Relaxed crystal structures

CuSnIrS4 (Imma), relaxed in r2SCAN+rVV10:
{"group": "Imma", "cell": {"a": 7.167, "b": 7.198, "c": 10.076}, "sites": [["Cu", "4e", 0, 0.25, 0.6212], ["Sn", "4c", 0.25, 0.25, 0.25], ["Ir", "4a", 0, 0, 0], ["S", "8h", 0, 0.0018, 0.7641], ["S", "8i", 0.2214, 0.25, 0]]}

CuSnIrS4 (P4122), relaxed in r2SCAN+rVV10:
{"group": "P4_122", "cell": {"a": 7.165, "c": 10.132}, "sites": [["Sn", "4a", 0, 0.254, 0], ["Ir", "4b", 0.5, 0.2539, 0], ["Cu", "4c", 0.261, 0.261, 0.375], ["S", "8d", 0.9841, 0.2672, 0.2541], ["S", "8d", 0.5125, 0.2672, 0.2345]]}
